Crystal record: CsKCdSe2 (P-4m2)

CsKCdSe2 was derived from CsKMgTe2 (P-4m2; itself a randomly generated crystal) by replacing Te by Se, then replacing Mg by Cd.

We optimised the atoms and lattice with plane-wave PBEsol in GPAW, keeping the symmetry. We then ran G0W0@PBE (ABINIT) on the result. For comparison we relaxed it with the machine-learned potential MACE-MPA-0 and r2SCAN (VASP).

Computing times, on virtual CPUs of a shared Intel Xeon server
Method | k-points | One run
PBEsol (GPAW) | 5×5×3 | 52 s on 2 CPUs
r2SCAN (VASP) | 5×5×3 | not given
HSE06@PBE (GPAW) | 3×3×2 | 47 s on 2 CPUs
G0W0@PBE (ABINIT) | 2×2×2 | not given
MACE-MPA-0 | n/a | under 1 s on 1 CPU
One run is the wall time to compute the 5-atom cell from scratch, at fixed geometry with those k-points, plus any analysis of its bands, orbitals and charges, which differs between methods.

The G0W0@PBE gap is rough, as its k-mesh is coarse.

data_CsKCdSe2
_symmetry_space_group_name_H-M 'P-4m2'
_symmetry_Int_Tables_number 115
_cell_length_a 4.907
_cell_length_b 4.907
_cell_length_c 7.097
_cell_angle_alpha 90
_cell_angle_beta 90
_cell_angle_gamma 90
loop_
_atom_site_label
_atom_site_fract_x
_atom_site_fract_y
_atom_site_fract_z
Cd1 0 0 0
K1 0.5 0.5 0.5
Se1 0.5 0 0.1869
Cs1 0 0 0.5

Property | Method and value
Band gap (eV) | PBEsol gives 0.86, G0W0@PBE gives 1.97, r2SCAN gives 1.25
Formation energy (eV/atom) | PBEsol gives −0.627, MACE-MPA-0 gives −0.664, r2SCAN gives −0.801
Volume per atom (Å³) | PBEsol gives 34.18, MACE-MPA-0 gives 37.78, r2SCAN gives 35.55
Bulk modulus (GPa) | PBEsol gives 26, MACE-MPA-0 gives 21, r2SCAN gives 26
Harmonic-mean electron mass (m_e) | PBEsol gives 0.270, r2SCAN gives 0.293
Harmonic-mean hole mass (m_e) | PBEsol gives 1.13, r2SCAN gives 1.28

In PBEsol the gap is indirect; the valence edge is mainly Se p; the conduction edge is mainly Cd s and Se s.

At 0 K, PBEsol finds no imaginary vibration at the zone centre, though MACE-MPA-0 finds a vibration that is very soft or unstable.